Relaxed structures from a DFT study of an O vacancy near the interface of amorphous ZrO2 on amorphous Al2O3

They can include metastable forms and reference structures, such as a clean host or a free molecule. Learned potentials proposed many of the starting structures, and made any amorphous part.

A periodic cell (Al52O157Zr40, charge +2), relaxed in HSE06:
249
Lattice="11 0 0 0 11 0 0 0 23.5601" pbc="T T T"
O 0.768 4.433 0.119
Al 3.36 7.155 0.062
Zr 0.073 6.495 0.245
Zr 4.712 2.29 0.431
Zr 1.107 9.414 0.382
O 9.614 3.034 0.483
O 3.799 5.409 0.533
O 7.307 7.247 0.546
O 9.309 10.839 0.609
Zr 8.191 1.718 0.727
Zr 8.195 8.902 1.007
Zr 4.707 9.935 0.982
O 10.195 8.217 1.106
O 1.793 7.566 1.242
O 4.544 7.753 1.374
O 7.444 4.955 1.571
O 6.597 10.01 1.637
Zr 5.381 5.771 1.93
O 4.389 1.052 1.959
O 1.063 1.97 1.972
O 5.042 3.646 2.01
O 10.225 5.769 2.06
Zr 0.145 3.719 2.189
O 3.192 9.859 2.251
O 0.73 9.877 2.372
O 7.144 1.494 2.466
Zr 2.112 0.634 2.876
O 1.636 4.466 3.132
Zr 10.659 8.19 3.144
O 8.582 9.07 3.071
Zr 2.985 7.947 3.151
Zr 8.389 5.317 3.308
O 3.953 6.172 3.368
O 6.718 6.673 3.365
Zr 5.26 2.362 3.582
O 9.577 3.603 3.58
Zr 7.421 10.764 3.672
O 1.266 7.202 3.881
O 9.167 0.751 4.161
O 3.419 1.555 4.176
O 7.017 3.894 4.18
O 9.397 6.976 4.362
O 6.041 9.479 4.403
O 1.092 0.701 4.579
O 4.495 3.894 4.679
Zr 2.754 4.988 4.669
Zr 7.48 7.899 4.862
O 6.596 1.347 4.981
Zr 8.435 2.521 4.981
O 3.448 8.628 4.955
O 10.858 8.989 5.061
O 8.387 9.777 5.583
Zr 10.435 10.887 5.563
O 1.898 3.383 5.675
O 7.524 5.986 5.737
Zr 5.886 4.72 6.003
Zr 2.423 1.397 6.06
Zr 10.917 7.146 6.106
O 1.624 5.93 6.156
Zr 4.782 9.419 6.168
O 4.228 0.392 6.334
O 10.05 1.944 6.298
O 10.227 5.175 6.304
O 4.171 5.906 6.426
O 6.538 8.321 6.629
O 7.755 3.472 6.659
O 1.331 10.887 6.863
O 4.924 3.217 7.206
Zr 0.761 4.103 7.208
Zr 8.524 5.235 7.528
O 1.13 8.071 7.476
Zr 5.737 1.372 7.583
O 9.407 7.316 7.627
Zr 7.823 9.711 7.569
O 9.918 10.455 7.572
O 7.773 0.816 7.684
Zr 2.878 6.863 7.727
O 1.616 2.324 7.932
O 3.786 8.701 7.928
O 6.451 5.248 7.983
O 5.848 10.306 7.97
Zr 9.56 1.615 8.285
O 10.032 3.714 8.424
O 1.565 5.404 8.539
Zr 0.74 9.863 8.477
O 4.013 0.971 8.912
Zr 5.128 4.199 9.058
O 6.178 2.398 9.293
O 4.122 6.024 9.439
O 0.005 0.723 9.532
O 8.629 5.576 9.546
O 8.379 9.254 9.473
Zr 4.323 10.002 9.564
Zr 2.262 1.766 9.81
O 3.243 3.615 9.775
O 2.205 10.402 9.816
Zr 9.472 7.435 9.915
O 8.967 2.176 10.139
O 0.066 8.691 10.063
O 2.314 7.374 10.25
O 5.777 8.492 10.185
Zr 2.163 5.304 10.485
Zr 9.615 4.061 10.636
O 0.848 3.712 10.653
O 5.821 10.943 10.711
O 5.589 4.026 11.101
O 10.631 6.05 11.098
Zr 4.491 7.252 11.098
Zr 5.606 1.875 11.174
Zr 7.298 9.615 11.184
O 3.664 9.085 11.45
Zr 10.203 0.855 11.487
O 3.692 1.592 11.468
O 8.456 7.84 11.579
Zr 1.562 8.926 11.569
O 1.295 1.434 11.765
O 8.237 0.331 11.936
O 8.243 4.454 12.148
O 3.253 5.906 12.194
O 6.178 6.548 12.214
O 10.193 2.738 12.275
Al 6.521 4.815 12.306
O 10.98 10.109 12.304
Al 0.899 3.175 12.378
Al 2.735 1.211 12.941
Al 10.776 6.269 12.866
O 6.48 2.091 12.97
O 1.135 7.448 12.998
Al 7.571 7.338 13.104
O 7.006 9.094 13.148
O 0.704 4.788 13.219
O 2.127 10.464 13.443
Al 8.122 1.319 13.531
O 2.224 2.894 13.559
O 9.112 6.306 13.687
O 4.264 0.637 13.822
Al 2.738 6.576 13.792
O 9.839 0.746 13.854
Al 8.403 4.544 14.142
O 6.612 4.584 14.067
O 3.542 8.166 14.128
Al 0.333 10.667 14.075
Al 5.641 1.497 14.434
Al 3.608 10.006 14.448
O 8.653 2.812 14.465
O 7.042 0.433 14.732
O 4.395 5.825 14.653
Al 1.525 4.094 14.843
Al 6.851 9.654 14.824
O 6.779 7.335 14.888
O 0.869 1.193 15.087
Al 10.242 2.129 15.07
O 1.958 5.833 15.25
Al 4.894 7.51 15.157
Al 5.383 4.562 15.321
O 5.178 9.454 15.398
O 10.798 9.656 15.43
O 10.829 3.842 15.494
O 5.26 2.74 15.652
O 8.197 9.199 15.878
O 8.409 5.202 15.969
O 3.117 10.853 15.975
Al 8.173 7.333 16.079
Al 2.181 1.355 16.241
O 2.385 3.187 16.169
O 9.938 7.088 16.393
O 9.689 1.241 16.506
Al 10.232 5.211 16.595
Al 9.319 10.437 16.557
Al 0.023 8.451 16.705
O 4.225 7.285 16.812
Al 2.315 6.295 16.974
O 5.802 4.82 17.088
Al 4.249 10.356 17.274
Al 5.538 2.382 17.436
O 1.597 7.94 17.368
Al 7.591 4.719 17.499
O 0.714 5.551 17.519
O 5.391 0.672 17.639
O 7.27 7.144 17.631
O 7.288 2.87 17.687
Al 8.62 1.733 17.763
O 10.293 9.664 17.845
O 8.073 0.078 17.863
Al 2.482 3.405 17.949
O 2.485 1.572 17.967
Al 5.515 7.587 17.967
O 9.564 4.414 18.114
O 3.146 5.142 18.078
O 5.413 9.302 18.158
O 2.848 10.125 18.423
O 4.35 3.119 18.662
Al 4.841 4.947 18.661
Al 6.72 10.368 18.723
Al 2.052 8.685 18.911
O 1.078 3.522 19.068
Al 0.164 5.101 19.18
O 7.572 5.209 19.226
O 5.191 6.567 19.333
O 9.365 2.089 19.363
Al 7.965 7.058 19.396
Al 10.583 10.342 19.45
Al 2.521 0.563 19.484
O 0.697 0.681 19.625
O 7.558 8.952 19.566
Al 8.749 3.974 19.74
O 9.678 6.942 19.723
O 0.623 9.018 19.914
Al 0.174 2.363 20.048
O 6.61 0.458 20.182
O 1.074 6.268 20.205
O 2.987 7.963 20.192
O 5.298 4.433 20.462
Al 8.163 1.281 20.628
Al 3.892 3.195 20.598
O 2.598 1.942 20.717
O 10.235 4.217 20.675
Al 10.965 7.579 20.686
O 3.678 10.677 20.728
O 9.446 10.852 20.701
O 7.755 3.034 20.87
Al 2.673 6.344 21.006
Al 5.684 6.093 21.137
O 7.163 7.035 21.057
O 2.942 4.558 21.305
Al 7.121 8.752 21.252
Al 5.219 0.324 21.394
Al 3.889 8.947 21.386
O 5.049 2.239 21.583
O 5.587 9.437 21.699
Al 6.365 3.483 21.79
O 0.23 2.347 21.871
O 4.304 6.968 21.925
Al 1.804 1.667 22.34
O 8.055 1.001 22.372
O 0.114 8.119 22.406
Al 9.145 10.645 22.419
O 6.465 5.1 22.522
O 8.268 9.167 22.485
Al 10.368 3.826 22.557
O 1.96 6.351 22.683
O 9.474 5.473 22.916
O 1.472 0.147 23.144
Al 2.528 4.591 23.091
O 3.158 8.971 23.08
O 4.914 0.378 23.174
O 2.852 2.793 23.296
O 6.62 2.738 23.484
Al 7.801 5.673 23.518

A periodic cell (Al52O157Zr40, charge +1, net moment 1 μB), relaxed in HSE06:
249
Lattice="11 0 0 0 11 0 0 0 23.5601" pbc="T T T"
Al 1.443 1.903 0.024
Al 3.309 7.222 0.087
O 0.752 4.509 0.158
Zr 0.028 6.553 0.174
O 1.921 0.244 0.387
Zr 4.762 2.254 0.389
Zr 0.99 9.471 0.389
O 9.647 3.078 0.59
O 3.762 5.509 0.592
O 7.089 7.223 0.561
Zr 8.208 1.732 0.782
O 8.999 10.832 0.873
O 10.069 8.239 1.066
Zr 8.033 8.899 1.057
Zr 4.553 9.991 1.061
O 1.643 7.632 1.268
O 4.418 7.824 1.445
O 7.421 4.987 1.625
O 0.995 2.122 1.748
O 6.415 9.929 1.759
O 4.276 1.048 1.907
Zr 5.365 5.824 1.897
O 5.038 3.644 1.984
O 10.221 5.864 2.127
Zr 0.027 3.911 2.249
O 0.648 9.882 2.36
O 6.987 1.485 2.467
O 3.226 9.87 2.577
Zr 2.038 0.607 2.747
Zr 10.605 8.11 3.079
O 8.497 9.029 3.109
O 1.601 4.45 3.181
Zr 2.966 7.936 3.249
Zr 8.271 5.342 3.415
O 3.941 6.152 3.386
O 6.657 6.724 3.388
Zr 5.2 2.355 3.542
O 9.515 3.646 3.63
Zr 7.352 10.771 3.648
O 1.218 7.192 3.925
O 9.099 0.76 4.115
O 3.329 1.535 4.095
O 6.953 3.887 4.197
O 9.364 6.979 4.382
O 0.994 0.746 4.455
O 5.992 9.498 4.467
O 4.457 3.849 4.702
Zr 2.759 4.979 4.689
Zr 7.458 7.934 4.884
O 6.547 1.352 4.998
Zr 8.382 2.502 4.997
O 10.815 8.983 5.007
O 3.439 8.443 5.118
Zr 10.388 10.87 5.507
O 8.359 9.801 5.591
O 1.869 3.381 5.682
O 7.521 5.962 5.682
Zr 2.359 1.385 5.962
Zr 5.867 4.701 6.004
Zr 10.929 7.158 6.065
O 1.629 5.93 6.161
Zr 4.766 9.428 6.194
O 4.164 0.405 6.324
O 9.999 1.921 6.27
O 10.238 5.186 6.302
O 4.165 5.865 6.446
O 7.742 3.479 6.666
O 6.534 8.315 6.662
O 1.273 10.876 6.762
O 4.919 3.236 7.218
Zr 0.766 4.118 7.227
O 1.124 8.089 7.449
Zr 8.531 5.253 7.515
Zr 5.707 1.387 7.582
O 9.391 7.324 7.608
Zr 7.811 9.724 7.579
O 9.901 10.458 7.555
O 7.75 0.825 7.698
Zr 2.879 6.884 7.699
O 1.586 2.305 7.925
O 6.456 5.275 7.967
O 3.78 8.709 7.972
O 5.822 10.32 7.96
Zr 9.55 1.613 8.268
O 10.029 3.72 8.406
Zr 0.732 9.885 8.445
O 1.575 5.431 8.542
O 4.029 0.997 8.928
Zr 5.135 4.233 9.057
O 6.18 2.427 9.284
O 4.121 6.053 9.449
O 10.982 0.714 9.518
O 8.636 5.59 9.531
O 8.37 9.263 9.478
Zr 4.316 10.024 9.576
Zr 2.258 1.788 9.799
O 3.248 3.633 9.759
O 2.199 10.433 9.779
Zr 9.469 7.449 9.911
O 0.066 8.707 10.026
O 8.963 2.187 10.122
O 5.771 8.512 10.196
O 2.3 7.385 10.279
Zr 2.167 5.322 10.492
O 0.859 3.721 10.643
Zr 9.617 4.067 10.624
O 5.827 10.961 10.712
O 5.592 4.052 11.095
O 10.636 6.066 11.092
Zr 4.484 7.274 11.108
Zr 5.596 1.896 11.159
Zr 7.294 9.624 11.196
O 3.65 9.113 11.445
Zr 10.195 0.861 11.477
O 3.685 1.608 11.469
O 8.463 7.854 11.586
Zr 1.548 8.935 11.568
O 1.289 1.44 11.748
O 8.231 0.34 11.927
O 8.254 4.471 12.121
O 10.19 2.75 12.248
O 3.26 5.912 12.201
O 6.183 6.57 12.204
Al 6.538 4.839 12.29
O 10.963 10.108 12.29
Al 0.894 3.182 12.373
Al 2.726 1.214 12.935
Al 10.786 6.276 12.865
O 6.47 2.101 12.954
O 1.142 7.46 13
Al 7.572 7.349 13.118
O 0.705 4.792 13.212
O 6.995 9.102 13.158
O 2.111 10.469 13.419
Al 8.115 1.333 13.521
O 2.208 2.887 13.558
O 9.121 6.312 13.684
O 4.248 0.64 13.827
O 9.84 0.76 13.826
Al 2.763 6.579 13.811
O 6.639 4.63 14.048
Al 8.424 4.56 14.147
O 3.558 8.182 14.13
Al 0.322 10.67 14.073
Al 5.627 1.513 14.427
O 8.657 2.825 14.439
Al 3.586 10.012 14.444
O 7.036 0.449 14.713
O 4.401 5.864 14.651
Al 6.86 9.674 14.838
Al 1.526 4.077 14.856
O 6.789 7.332 14.898
O 0.848 1.187 15.098
Al 10.225 2.121 15.087
Al 4.913 7.537 15.18
Al 5.41 4.611 15.302
O 1.964 5.822 15.253
O 5.184 9.482 15.419
O 10.802 9.642 15.417
O 10.827 3.834 15.488
O 5.231 2.814 15.566
O 8.223 9.173 15.846
O 8.435 5.199 15.977
O 3.063 10.797 15.965
Al 8.196 7.313 16.095
Al 2.171 1.329 16.247
O 2.381 3.176 16.182
O 9.966 7.084 16.408
O 9.608 1.209 16.474
Al 10.242 5.186 16.621
Al 9.32 10.412 16.559
Al 0.04 8.462 16.716
O 4.301 7.34 16.838
Al 2.27 6.258 16.993
O 5.835 4.864 17.061
Al 4.312 10.329 17.209
Al 5.497 2.422 17.344
O 1.615 7.924 17.355
O 5.287 0.745 17.46
O 7.249 2.845 17.548
Al 7.62 4.655 17.499
O 0.717 5.51 17.542
Al 8.505 1.645 17.739
O 7.322 7.131 17.661
O 8.012 10.971 17.811
O 10.347 9.716 17.85
O 2.441 1.544 17.959
Al 2.511 3.383 17.976
Al 5.585 7.616 17.994
O 9.601 4.356 18.125
O 3.174 5.166 18.072
O 5.505 9.342 18.183
O 2.939 10.091 18.418
O 4.383 3.157 18.602
Al 4.877 4.971 18.633
Al 2.096 8.675 18.89
Al 6.864 10.226 18.868
O 1.15 3.551 19.156
Al 0.139 5.05 19.217
O 7.61 5.098 19.231
O 9.169 2.002 19.303
O 5.266 6.577 19.355
Al 7.987 6.923 19.436
Al 2.626 0.529 19.477
Al 10.646 10.376 19.493
O 7.635 8.818 19.647
Al 8.817 3.802 19.745
O 9.718 6.8 19.671
O 0.81 0.643 19.799
O 0.644 8.973 19.867
O 1.098 6.227 20.204
O 3.009 7.944 20.184
O 6.68 0.401 20.258
Al 0.93 2.33 20.425
O 2.695 2.031 20.511
O 5.318 4.435 20.453
Al 3.937 3.231 20.605
Al 10.969 7.534 20.61
Al 8.266 1.239 20.675
O 9.437 10.731 20.702
O 10.257 4.136 20.771
O 3.702 10.67 20.764
O 7.771 3.007 20.938
Al 2.673 6.345 21.017
O 7.222 6.937 21.145
Al 5.672 6.082 21.176
Al 7.172 8.672 21.334
Al 5.253 0.276 21.415
O 2.978 4.575 21.369
Al 3.905 8.923 21.389
O 5.042 2.24 21.627
O 5.608 9.37 21.64
Al 6.382 3.469 21.797
O 4.3 6.985 21.95
O 0.438 2.364 22.189
O 0.007 8.016 22.321
O 8.463 1.109 22.427
Al 9.35 10.586 22.53
Al 10.325 3.836 22.599
O 6.361 5.06 22.595
O 8.237 9.219 22.581
O 1.954 6.402 22.695
O 9.399 5.464 22.98
Al 2.538 4.659 23.137
O 3.107 8.996 23.076
O 5.088 0.332 23.204
O 6.673 2.699 23.47
O 2.902 2.917 23.464
Al 7.722 5.682 23.539

A periodic cell (Al52O157Zr40, charge +1, net moment 1 μB), relaxed in HSE06:
249
Lattice="11 0 0 0 11 0 0 0 23.5601" pbc="T T T"
Al 1.431 1.905 0.002
O 0.731 4.518 0.129
Zr 10.988 6.56 0.149
Al 3.278 7.211 0.072
O 1.881 0.237 0.334
Zr 4.742 2.262 0.411
Zr 0.971 9.461 0.399
O 9.644 3.08 0.577
O 3.726 5.504 0.575
O 7.004 7.2 0.551
Zr 8.181 1.737 0.8
O 10.024 8.258 1.037
Zr 4.475 9.989 1.03
Zr 7.962 8.876 1.094
O 1.596 7.639 1.242
O 4.354 7.81 1.44
O 8.592 10.881 1.379
O 7.417 4.981 1.63
O 0.975 2.124 1.722
O 6.272 9.809 1.775
O 4.172 1.054 1.887
Zr 5.347 5.829 1.884
O 5.011 3.658 1.98
O 10.25 5.897 2.096
Zr 10.996 3.916 2.23
O 0.573 9.905 2.319
O 6.841 1.548 2.427
O 3.139 9.862 2.541
Zr 2.008 0.623 2.74
Zr 10.595 8.073 3.06
O 8.457 8.943 3.124
O 1.578 4.425 3.169
Zr 2.971 7.929 3.246
Zr 8.225 5.34 3.449
O 3.932 6.14 3.38
O 6.631 6.723 3.382
Zr 7.391 10.816 3.466
Zr 5.166 2.363 3.563
O 9.485 3.644 3.61
O 1.236 7.167 3.891
O 9.077 0.753 4.134
O 3.301 1.54 4.095
O 6.933 3.902 4.217
O 0.973 0.748 4.45
O 9.377 6.954 4.383
O 6.052 9.573 4.463
O 4.431 3.868 4.711
Zr 2.724 4.988 4.67
Zr 7.456 7.975 4.873
O 6.544 1.382 4.961
Zr 8.363 2.497 5.018
O 10.854 8.97 4.968
O 3.471 8.469 5.087
Zr 10.382 10.845 5.511
O 8.447 9.72 5.638
O 1.85 3.391 5.678
O 7.513 5.977 5.679
Zr 2.339 1.393 5.96
Zr 5.843 4.734 6.006
Zr 10.909 7.162 6.07
O 1.615 5.943 6.157
Zr 4.789 9.468 6.16
O 4.162 0.44 6.319
O 10.001 1.919 6.268
O 10.229 5.183 6.305
O 4.152 5.893 6.442
O 7.738 3.484 6.68
O 6.519 8.337 6.653
O 1.27 10.871 6.753
O 4.918 3.258 7.221
Zr 0.762 4.128 7.23
O 1.119 8.1 7.444
Zr 8.522 5.256 7.517
Zr 5.709 1.405 7.573
O 9.401 7.315 7.624
Zr 7.815 9.729 7.577
O 9.911 10.472 7.575
O 7.755 0.832 7.669
Zr 2.877 6.905 7.695
O 1.589 2.311 7.921
O 6.449 5.296 7.966
O 3.779 8.731 7.952
O 5.821 10.341 7.95
Zr 9.556 1.615 8.261
O 10.032 3.723 8.411
Zr 0.741 9.89 8.447
O 1.574 5.444 8.541
O 4.035 1.008 8.93
Zr 5.136 4.243 9.058
O 6.186 2.436 9.278
O 4.122 6.062 9.449
O 0 0.731 9.519
O 8.631 5.588 9.537
O 8.372 9.26 9.478
Zr 4.321 10.029 9.559
Zr 2.261 1.792 9.796
O 3.249 3.642 9.756
O 2.207 10.438 9.781
Zr 9.473 7.449 9.911
O 0.07 8.711 10.025
O 8.963 2.184 10.118
O 5.773 8.515 10.188
O 2.305 7.394 10.277
Zr 2.171 5.328 10.486
O 0.863 3.726 10.643
Zr 9.619 4.066 10.62
O 5.833 10.963 10.706
Zr 5.602 1.897 11.15
O 5.594 4.054 11.095
O 10.639 6.068 11.093
Zr 4.487 7.281 11.106
Zr 7.296 9.623 11.194
O 3.656 9.118 11.447
Zr 10.2 0.864 11.468
O 3.69 1.62 11.467
O 8.467 7.856 11.589
Zr 1.555 8.938 11.564
O 1.294 1.443 11.748
O 8.239 0.335 11.925
O 8.256 4.469 12.123
O 10.191 2.749 12.244
O 3.263 5.918 12.202
O 6.186 6.572 12.205
Al 6.541 4.842 12.288
O 10.971 10.114 12.282
Al 0.895 3.182 12.37
Al 2.734 1.217 12.929
O 6.477 2.099 12.948
Al 10.789 6.277 12.865
O 1.147 7.46 13.003
Al 7.575 7.35 13.118
O 0.701 4.788 13.215
O 6.99 9.1 13.159
O 2.118 10.474 13.416
Al 8.121 1.333 13.515
O 2.208 2.884 13.56
O 9.122 6.31 13.686
O 4.257 0.641 13.82
O 9.843 0.76 13.829
Al 2.767 6.584 13.812
O 6.64 4.632 14.046
Al 8.424 4.556 14.139
O 3.566 8.185 14.142
Al 0.328 10.675 14.058
Al 5.635 1.515 14.421
O 8.658 2.823 14.44
Al 3.591 10.016 14.44
O 7.044 0.448 14.713
O 4.401 5.865 14.667
Al 6.863 9.674 14.837
Al 1.524 4.072 14.851
O 6.79 7.329 14.905
O 0.846 1.182 15.107
Al 10.222 2.115 15.092
O 1.961 5.816 15.249
Al 4.92 7.536 15.192
Al 5.419 4.613 15.305
O 5.19 9.492 15.435
O 10.8 9.627 15.378
O 10.828 3.825 15.493
O 5.241 2.815 15.564
O 8.222 9.166 15.847
O 8.432 5.192 15.982
O 3.076 10.803 15.96
Al 8.199 7.299 16.098
Al 2.181 1.328 16.241
O 2.385 3.178 16.18
O 9.974 7.072 16.39
O 9.601 1.205 16.484
Al 9.319 10.406 16.539
Al 10.236 5.174 16.617
Al 0.054 8.447 16.667
O 4.335 7.351 16.856
Al 2.25 6.237 16.986
O 5.847 4.851 17.07
Al 4.347 10.323 17.19
Al 5.502 2.428 17.341
O 1.627 7.913 17.321
O 5.292 0.754 17.463
Al 7.636 4.643 17.517
O 0.706 5.498 17.544
O 7.255 2.834 17.57
O 7.344 7.119 17.68
Al 8.505 1.628 17.764
O 10.37 9.7 17.798
O 8.032 10.948 17.837
O 2.442 1.541 17.953
Al 2.513 3.379 17.973
Al 5.612 7.623 18.012
O 9.588 4.346 18.126
O 3.174 5.17 18.07
O 5.536 9.351 18.199
O 2.963 10.083 18.397
O 4.377 3.16 18.598
Al 4.878 4.973 18.628
Al 2.128 8.659 18.852
Al 6.895 10.21 18.912
O 1.148 3.544 19.153
Al 0.131 5.041 19.221
O 9.164 1.996 19.333
O 7.612 5.073 19.263
O 5.29 6.569 19.365
Al 10.694 10.364 19.406
Al 2.652 0.518 19.46
Al 7.981 6.903 19.466
O 9.714 6.805 19.671
O 7.617 8.785 19.7
O 0.827 0.63 19.784
Al 8.819 3.788 19.769
O 0.672 8.966 19.821
O 1.101 6.232 20.181
O 3.027 7.935 20.159
O 6.72 0.386 20.314
Al 0.951 2.315 20.413
O 5.333 4.417 20.448
O 2.707 2.018 20.501
Al 3.942 3.224 20.594
Al 10.98 7.544 20.579
O 9.445 10.671 20.582
Al 8.304 1.222 20.734
O 3.722 10.658 20.748
O 10.256 4.17 20.767
O 7.839 2.98 21.039
Al 2.673 6.343 20.998
Al 5.664 6.059 21.191
O 7.223 6.905 21.191
O 2.979 4.575 21.347
Al 5.253 0.279 21.432
Al 7.151 8.639 21.388
Al 3.904 8.913 21.38
O 5.044 2.225 21.602
O 5.6 9.359 21.679
Al 6.38 3.445 21.794
O 4.289 6.974 21.942
O 0.43 2.365 22.161
O 10.973 8.078 22.287
Al 9.469 10.425 22.32
O 8.633 0.966 22.496
Al 10.31 3.836 22.588
O 6.329 5.024 22.611
O 8.241 9.227 22.62
O 1.923 6.412 22.663
O 9.368 5.474 22.973
Al 2.516 4.658 23.115
O 3.085 8.986 23.054
O 5.079 0.343 23.212
O 6.664 2.645 23.438
O 2.889 2.916 23.436
Al 7.689 5.672 23.542

A periodic cell (Al52O157Zr40), relaxed in HSE06:
249
Lattice="11 0 0 0 11 0 0 0 23.5601" pbc="T T T"
O 0.754 4.533 0.117
Zr 0.007 6.562 0.187
O 2.036 0.216 0.316
Zr 0.924 9.55 0.306
Zr 4.737 2.251 0.436
O 3.877 5.459 0.511
O 6.916 7.157 0.541
O 9.659 3.063 0.58
Zr 8.163 1.745 0.772
O 9.813 8.136 1.016
Zr 7.871 8.865 1.031
Zr 4.371 10.013 1.023
O 1.27 7.708 1.443
O 8.462 10.898 1.437
O 4.278 7.793 1.457
O 7.421 4.949 1.614
O 0.968 2.075 1.676
O 6.161 9.775 1.761
O 4.151 1.039 1.912
Zr 5.395 5.779 1.927
O 5 3.646 2.019
O 10.161 5.748 2.106
Zr 10.979 3.857 2.226
O 0.434 10.052 2.188
O 6.795 1.575 2.425
O 3.053 9.836 2.58
Zr 1.973 0.622 2.749
Zr 10.589 8.202 2.93
O 1.61 4.389 3.107
O 8.418 8.974 3.096
Zr 2.943 7.89 3.225
Zr 8.312 5.352 3.402
O 3.924 6.114 3.378
O 6.673 6.697 3.373
Zr 7.362 10.82 3.375
Zr 5.15 2.335 3.594
O 9.516 3.606 3.66
O 1.18 7.127 3.938
O 3.271 1.559 4.109
O 8.993 0.71 4.218
O 6.978 3.934 4.221
O 9.433 7 4.324
O 0.947 0.761 4.462
O 6.09 9.618 4.477
Zr 2.748 4.894 4.624
O 4.463 3.856 4.739
O 10.949 9.076 4.813
Zr 7.491 7.982 4.863
O 6.484 1.454 5.027
Zr 8.335 2.508 5.059
O 3.474 8.44 5.051
Zr 10.354 10.843 5.542
O 1.779 3.37 5.655
O 7.56 6.016 5.701
O 8.555 9.55 5.737
Zr 0.143 7.186 5.771
Zr 2.324 1.387 5.976
Zr 5.901 4.741 6.01
O 1.721 5.899 6.107
Zr 4.796 9.449 6.142
O 4.167 0.418 6.313
O 10.02 1.936 6.286
O 10.268 5.451 6.476
O 4.22 5.891 6.479
O 6.464 8.306 6.615
O 7.788 3.552 6.699
O 1.283 10.856 6.766
O 4.968 3.235 7.208
Zr 0.743 4.145 7.235
O 1.058 8.058 7.372
Zr 5.746 1.352 7.527
O 7.771 0.788 7.611
Zr 8.497 5.371 7.579
O 9.933 10.456 7.6
Zr 2.915 6.871 7.681
Zr 7.858 9.536 7.654
O 1.622 2.338 7.917
O 8.919 7.541 7.918
O 3.74 8.723 7.932
O 6.446 5.301 7.992
O 5.835 10.295 7.967
Zr 9.527 1.595 8.26
O 10.043 3.728 8.411
Zr 0.738 9.849 8.439
O 1.611 5.427 8.521
O 4.007 0.974 8.909
Zr 5.136 4.202 9.037
O 6.174 2.385 9.271
O 4.13 6.042 9.441
O 0.023 0.743 9.512
Zr 4.319 10.016 9.539
O 8.634 5.574 9.6
O 8.438 9.491 9.638
Zr 2.26 1.762 9.782
O 3.255 3.627 9.764
O 2.198 10.403 9.796
Zr 9.413 7.504 9.969
O 0.076 8.692 10.025
O 8.963 2.182 10.117
O 5.794 8.505 10.17
O 2.312 7.384 10.263
Zr 2.186 5.322 10.478
Zr 9.634 4.069 10.62
O 0.857 3.745 10.653
O 5.773 10.957 10.745
O 5.623 4.05 11.078
O 10.624 6.086 11.111
Zr 4.504 7.269 11.088
Zr 5.601 1.899 11.158
Zr 7.263 9.675 11.246
O 3.666 9.092 11.447
Zr 10.188 0.853 11.454
O 3.686 1.628 11.468
Zr 1.562 8.93 11.55
O 8.398 7.882 11.628
O 1.286 1.439 11.747
O 8.209 0.387 11.961
O 10.189 2.731 12.246
O 8.27 4.467 12.152
O 3.262 5.918 12.2
O 6.169 6.565 12.222
Al 6.551 4.836 12.288
O 10.962 10.107 12.281
Al 0.889 3.179 12.369
Al 2.726 1.219 12.924
Al 10.784 6.28 12.873
O 6.46 2.123 12.966
O 1.153 7.458 13.01
Al 7.538 7.363 13.149
O 0.681 4.782 13.228
O 6.956 9.116 13.21
O 2.116 10.471 13.409
Al 8.117 1.357 13.534
O 2.209 2.892 13.553
O 9.113 6.332 13.703
O 4.246 0.647 13.831
O 9.831 0.752 13.849
Al 2.764 6.589 13.809
O 6.638 4.635 14.051
Al 8.425 4.567 14.136
Al 0.321 10.673 14.053
O 3.565 8.189 14.154
Al 5.621 1.529 14.428
Al 3.582 10.018 14.442
O 8.665 2.834 14.455
O 7.034 0.477 14.738
O 4.393 5.866 14.671
Al 1.521 4.074 14.847
O 6.779 7.312 14.923
Al 6.856 9.708 14.872
O 0.854 1.186 15.087
Al 10.229 2.116 15.093
Al 4.916 7.536 15.195
Al 5.42 4.621 15.31
O 1.955 5.819 15.25
O 10.807 9.635 15.391
O 10.834 3.822 15.504
O 5.183 9.503 15.456
O 5.233 2.824 15.574
O 8.226 9.168 15.848
O 8.434 5.199 15.982
O 3.062 10.793 15.965
Al 8.211 7.291 16.084
Al 2.179 1.327 16.233
O 2.382 3.177 16.175
O 9.982 7.074 16.388
O 9.627 1.213 16.494
Al 9.328 10.414 16.544
Al 10.233 5.169 16.62
Al 0.052 8.453 16.68
O 4.342 7.358 16.858
Al 2.233 6.233 16.989
O 5.856 4.863 17.069
Al 4.344 10.307 17.187
Al 5.502 2.417 17.344
O 1.624 7.912 17.331
O 5.282 0.744 17.459
Al 7.642 4.647 17.525
O 7.251 2.835 17.577
O 0.694 5.503 17.557
O 7.366 7.114 17.671
Al 8.522 1.644 17.764
O 10.366 9.701 17.815
O 8.024 10.97 17.805
O 2.432 1.536 17.945
Al 2.508 3.375 17.969
Al 5.633 7.62 17.997
O 9.568 4.329 18.113
O 3.166 5.172 18.063
O 5.544 9.345 18.202
O 2.964 10.075 18.403
O 4.365 3.157 18.574
Al 4.869 4.969 18.612
Al 2.121 8.656 18.865
Al 6.902 10.226 18.89
O 1.137 3.546 19.142
Al 0.119 5.051 19.235
O 9.183 1.989 19.334
O 7.62 5.082 19.277
O 5.309 6.562 19.339
Al 8.026 6.919 19.439
Al 10.681 10.356 19.439
Al 2.648 0.523 19.452
O 9.763 6.761 19.619
O 7.684 8.814 19.646
O 0.83 0.622 19.779
Al 8.816 3.773 19.772
O 0.663 8.948 19.837
O 1.121 6.207 20.221
O 3.03 7.931 20.166
O 6.722 0.397 20.289
Al 0.936 2.315 20.4
O 5.319 4.409 20.416
O 2.698 2.029 20.486
Al 3.932 3.231 20.603
Al 10.986 7.511 20.587
O 9.44 10.687 20.608
Al 8.32 1.191 20.742
O 3.726 10.681 20.739
O 10.252 4.164 20.762
O 7.828 2.951 21.017
Al 2.689 6.342 21.025
Al 5.755 6.049 21.117
O 7.275 6.962 21.145
Al 7.212 8.702 21.339
Al 3.936 8.944 21.331
Al 5.267 0.291 21.426
O 2.977 4.578 21.371
O 5.039 2.224 21.596
O 5.631 9.377 21.602
Al 6.383 3.43 21.779
O 4.381 6.953 21.875
O 0.447 2.38 22.15
O 10.969 7.956 22.285
Al 9.609 10.469 22.401
O 8.599 0.972 22.512
O 6.419 5.028 22.516
Al 10.327 3.848 22.594
O 8.233 9.297 22.617
O 2.032 6.456 22.759
O 9.375 5.452 22.975
O 3.164 8.938 23.017
Al 2.545 4.656 23.145
O 5.078 0.341 23.212
O 6.637 2.676 23.444
O 2.894 2.907 23.448
Al 1.451 1.85 23.526
Al 7.707 5.663 23.536
Al 3.543 7.165 23.497
